Relaxed structures from a DFT study of an O vacancy in amorphous In-Ga-Zn oxide (In:Ga:Zn = 2:3:1)

They can include metastable forms and reference structures, such as a clean host or a free molecule. Learned potentials proposed many of the starting structures, and made any amorphous part.

A periodic cell (Ga36In24O101Zn12), relaxed in r2SCAN:
173
Lattice="12.9499 0 0 0 12.9499 0 0 0 12.9499" pbc="T T T"
O 4.271 10.964 0.019
In 11.614 3.175 0.182
O 0.263 6.908 0.2
O 7.933 6.483 0.345
Ga 0.337 12.854 0.287
Zn 10.026 10.406 0.372
O 0.269 1.83 0.515
O 6.58 9.225 0.627
O 4.919 0.819 0.729
Zn 9.604 5.648 0.861
O 1.497 11.56 1.135
In 6.568 5.151 1.264
O 10.086 2.027 1.436
O 9.323 11.946 1.377
O 3.092 5.545 1.457
Ga 7.529 12.374 1.492
In 3.025 0.164 1.577
Ga 8.312 2.435 1.619
O 2.619 2.488 1.552
In 12.194 8.337 1.551
O 5.466 3.395 1.701
O 12.057 12.536 1.708
O 12.535 4.22 1.801
In 1.062 5.68 1.905
O 1.902 8.454 1.871
O 10.458 6.902 2.005
O 8.267 4.223 2.231
In 3.862 7.637 2.162
O 10.084 9.559 2.159
Ga 6.635 9.609 2.413
Ga 10.867 0.761 2.49
O 7.439 1.046 2.459
Zn 5.553 1.409 2.614
In 0.77 2.472 2.623
O 5.652 6.5 2.561
In 3.686 3.927 2.783
O 4.872 9.482 2.856
Ga 9.461 11.086 3.13
In 0.533 11.6 3.055
O 1.61 0.54 3.216
O 0.104 6.966 3.184
Ga 9.549 8.142 3.172
O 7.713 8.309 3.235
O 12.749 9.576 3.211
O 7.455 11.154 3.172
O 4.256 12.516 3.159
O 12.006 1.844 3.526
Zn 11.476 5.942 3.525
O 1.639 4.204 3.667
Ga 1.479 8.62 3.76
Ga 3.997 10.805 3.814
O 10.15 12.664 3.868
O 4.403 2.145 4.018
Ga 6.672 6.96 4.005
Ga 8.487 4.187 4.114
O 3.039 7.611 4.117
O 2.191 10.546 4.163
O 9.27 2.446 4.415
Zn 3.093 0.781 4.532
O 4.491 4.795 4.608
O 10.276 4.879 4.571
O 10.616 7.537 4.607
O 9.81 10.04 4.647
O 8.032 5.945 4.67
In 11.216 3.022 4.998
O 7.025 3.348 5.022
In 11.791 9.33 5.136
O 12.516 11.55 5.132
Zn 6.803 11.698 5.101
Ga 5.206 3.241 5.292
O 5.764 7.637 5.423
O 4.948 11.051 5.376
Ga 1.398 4.367 5.548
Ga 10.997 12.623 5.526
In 3.927 6.513 5.643
O 0.799 8.772 5.644
Ga 8.077 1.93 5.732
Ga 9.523 6.51 5.753
O 6.959 0.502 5.874
O 2.385 2.976 6.115
O 12.536 4.322 6.053
O 2.339 0.196 6.167
O 11.342 1.329 6.211
O 1.915 6.026 6.192
In 1.347 11.328 6.281
O 8.681 8.104 6.487
Ga 9.349 10.005 6.455
O 7.507 10.363 6.473
Ga 6.84 8.427 6.709
Ga 1.086 7.508 6.942
O 10.002 11.821 6.858
O 5.248 2.737 7.059
Ga 4.374 10.761 7.08
O 11.089 9.493 7.169
Ga 1.964 1.674 7.284
O 8.865 2.466 7.36
O 9.902 5.907 7.448
O 2.696 10.279 7.432
Zn 5.851 0.861 7.492
O 4.44 5.957 7.62
O 12.338 7.052 7.563
Ga 12.122 5.173 7.708
O 5.449 9.328 7.698
In 10.945 1.932 8.134
O 5.205 12.066 8.146
Ga 4.99 4.222 8.177
Zn 6.761 10.844 8.228
O 0.46 11.731 8.191
O 0.359 1.8 8.312
O 6.984 7.311 8.291
O 2.156 7.804 8.419
In 11.428 11.235 8.393
Ga 8.785 6.963 8.543
O 0.76 4.921 8.672
O 2.977 1.121 8.773
O 11.304 3.873 8.808
Ga 7.802 2.735 8.871
O 7.107 1.016 9.05
Ga 11.63 8.012 9.022
O 3.424 3.898 9.062
O 6.569 4.115 9.13
In 2.569 5.825 9.088
In 5.066 7.792 9.111
O 11.099 0.241 9.244
O 9.778 8.443 9.232
In 2.103 9.743 9.461
O 12.693 9.428 9.609
O 8.068 10.983 9.552
In 1.1 0.229 9.66
Zn 0.306 3.377 9.727
Zn 4.334 12.719 9.941
Ga 3.255 2.458 10.147
O 8.674 5.981 10.14
O 9.036 3.011 10.188
O 4.035 9.216 10.199
O 2.586 11.753 10.237
O 4.571 6.116 10.262
O 11.677 6.639 10.34
Ga 7.494 12.642 10.286
Ga 9.241 9.81 10.357
In 10.357 4.78 10.522
O 10.73 10.928 10.55
In 6.69 5.677 10.652
O 4.745 1.611 10.786
O 1.444 2.151 10.777
Ga 10.805 12.893 11.024
O 1.905 6.204 11.108
O 5.938 12.089 11.084
O 6.49 7.895 11.151
O 8.89 0.165 11.36
O 12.457 4.288 11.448
Ga 12.53 10.221 11.361
Ga 0.105 6.051 11.45
O 12.661 12.244 11.541
O 1.422 9.708 11.627
O 10.891 1.662 11.781
Ga 9.056 2.043 11.751
O 3.291 3.505 12.03
In 4.953 9.2 12.057
O 8.984 9.294 12.075
In 3.658 5.629 12.191
Zn 2.516 11.327 12.192
O 5.746 4.79 12.309
O 2.241 0.433 12.578
Ga 1.967 2.295 12.643
In 5.31 2.609 12.56
O 9.922 4.299 12.554
Ga 7.676 8.122 12.564
O 7.591 2.4 12.832
O 3.804 7.685 12.947
Zn 1.843 8.273 12.851
O 11.781 9.662 12.927
Ga 5.686 12.177 12.928

A periodic cell (Ga36In24O101Zn12), relaxed in HSE06:
173
Lattice="12.9499 0 0 0 12.9499 0 0 0 12.9499" pbc="T T T"
O 3.803 7.666 0.013
In 11.625 3.162 0.164
O 0.27 6.904 0.205
Ga 0.333 12.84 0.294
O 7.918 6.489 0.359
Zn 10.018 10.38 0.367
O 0.276 1.809 0.499
O 6.578 9.23 0.62
O 4.912 0.812 0.73
Zn 9.604 5.682 0.849
O 1.495 11.562 1.146
In 6.562 5.15 1.275
O 10.097 2.03 1.435
O 9.314 11.935 1.363
O 3.081 5.537 1.468
Ga 7.529 12.378 1.49
In 3.015 0.164 1.584
Ga 8.326 2.438 1.61
O 2.62 2.47 1.554
In 12.193 8.335 1.554
O 5.449 3.403 1.694
O 12.593 4.188 1.741
O 12.068 12.539 1.728
In 1.057 5.672 1.901
O 1.912 8.45 1.886
O 10.462 6.928 2.01
O 8.25 4.215 2.233
In 3.857 7.626 2.178
O 10.087 9.571 2.161
O 7.439 1.055 2.439
Ga 6.628 9.621 2.404
Ga 10.889 0.778 2.494
Zn 5.554 1.425 2.597
In 0.771 2.466 2.603
O 5.654 6.502 2.562
In 3.674 3.918 2.781
O 4.869 9.48 2.856
Ga 9.463 11.105 3.114
In 0.542 11.59 3.058
O 1.599 0.539 3.212
O 0.106 6.958 3.169
Ga 9.545 8.165 3.177
O 7.71 8.324 3.222
O 12.748 9.57 3.212
O 7.452 11.16 3.164
O 4.227 12.5 3.158
O 12.01 1.877 3.521
Zn 11.461 5.992 3.56
O 1.637 4.187 3.661
Ga 1.474 8.608 3.769
Ga 3.982 10.792 3.817
O 10.162 12.677 3.857
O 4.411 2.145 4.016
Ga 6.675 6.979 3.999
Ga 8.496 4.2 4.112
O 3.042 7.609 4.128
O 2.179 10.535 4.178
O 9.269 2.463 4.433
Zn 3.086 0.779 4.522
O 4.469 4.786 4.605
O 10.284 4.881 4.565
O 8.041 5.962 4.643
O 10.599 7.558 4.617
O 9.823 10.067 4.63
In 11.214 3.034 4.993
O 7.032 3.374 5.031
In 11.789 9.35 5.137
O 12.525 11.557 5.136
Zn 6.783 11.718 5.106
Ga 5.214 3.247 5.283
O 5.764 7.623 5.427
O 4.928 11.053 5.379
Ga 1.41 4.364 5.533
Ga 11.002 12.636 5.515
In 3.929 6.502 5.642
O 0.77 8.734 5.636
Ga 8.075 1.955 5.744
Ga 9.482 6.552 5.765
O 6.958 0.527 5.87
O 12.551 4.312 6.049
O 2.385 2.982 6.123
O 2.323 0.209 6.165
O 11.342 1.345 6.202
O 1.916 6.022 6.186
In 1.338 11.355 6.299
O 8.65 8.157 6.423
Ga 9.337 10.025 6.426
O 7.497 10.393 6.473
Ga 6.829 8.448 6.699
O 10.005 11.835 6.839
Ga 1.071 7.49 6.944
O 5.256 2.757 7.052
Ga 4.363 10.759 7.084
O 11.071 9.516 7.154
Ga 1.964 1.684 7.283
O 8.866 2.462 7.374
O 9.818 5.931 7.444
O 2.679 10.297 7.444
Zn 5.862 0.869 7.492
O 4.443 5.961 7.62
O 12.331 7.017 7.595
Ga 12.193 5.137 7.716
O 5.438 9.33 7.698
In 10.954 1.936 8.122
O 5.2 12.069 8.138
Ga 5 4.23 8.175
Zn 6.754 10.848 8.227
O 0.431 11.743 8.191
O 0.365 1.792 8.322
O 6.996 7.355 8.291
O 2.134 7.791 8.422
In 11.408 11.246 8.377
Ga 8.768 6.949 8.585
O 0.805 4.891 8.681
O 2.982 1.131 8.765
O 11.301 3.881 8.792
Ga 7.809 2.742 8.881
O 7.109 1.024 9.058
O 3.454 3.911 9.087
O 6.576 4.123 9.132
In 2.59 5.829 9.102
In 5.097 7.792 9.125
Ga 11.637 7.981 9.06
O 11.072 0.25 9.228
O 9.789 8.422 9.242
In 2.114 9.717 9.471
In 1.131 0.221 9.637
O 12.704 9.397 9.624
O 8.058 10.973 9.557
Zn 0.321 3.358 9.746
Zn 4.344 12.716 9.943
Ga 3.267 2.458 10.144
O 9.036 3.021 10.201
O 8.656 5.967 10.171
O 4.035 9.186 10.204
O 2.584 11.741 10.22
O 4.58 6.123 10.272
Ga 9.248 9.808 10.345
Ga 7.5 12.639 10.282
O 11.681 6.611 10.366
In 10.358 4.775 10.521
O 10.736 10.924 10.516
In 6.679 5.655 10.675
O 4.743 1.617 10.801
O 1.471 2.122 10.775
Ga 10.815 12.893 11.008
O 1.911 6.18 11.116
O 5.946 12.107 11.081
O 6.479 7.88 11.161
O 8.901 0.158 11.345
O 12.475 4.266 11.436
Ga 12.536 10.212 11.359
Ga 0.114 6.027 11.468
O 1.428 9.706 11.63
O 12.645 12.227 11.556
Ga 9.054 2.024 11.741
O 10.885 1.655 11.782
O 3.289 3.5 12.047
In 4.942 9.17 12.066
O 8.976 9.285 12.057
In 3.655 5.618 12.2
Zn 2.518 11.328 12.185
O 5.74 4.787 12.325
O 2.249 0.414 12.587
Ga 1.976 2.272 12.642
In 5.298 2.605 12.571
O 9.973 4.334 12.557
Ga 7.668 8.122 12.562
O 7.605 2.404 12.826
Zn 1.844 8.273 12.868
O 11.78 9.637 12.916
O 4.279 10.945 12.935
Ga 5.68 12.17 12.921
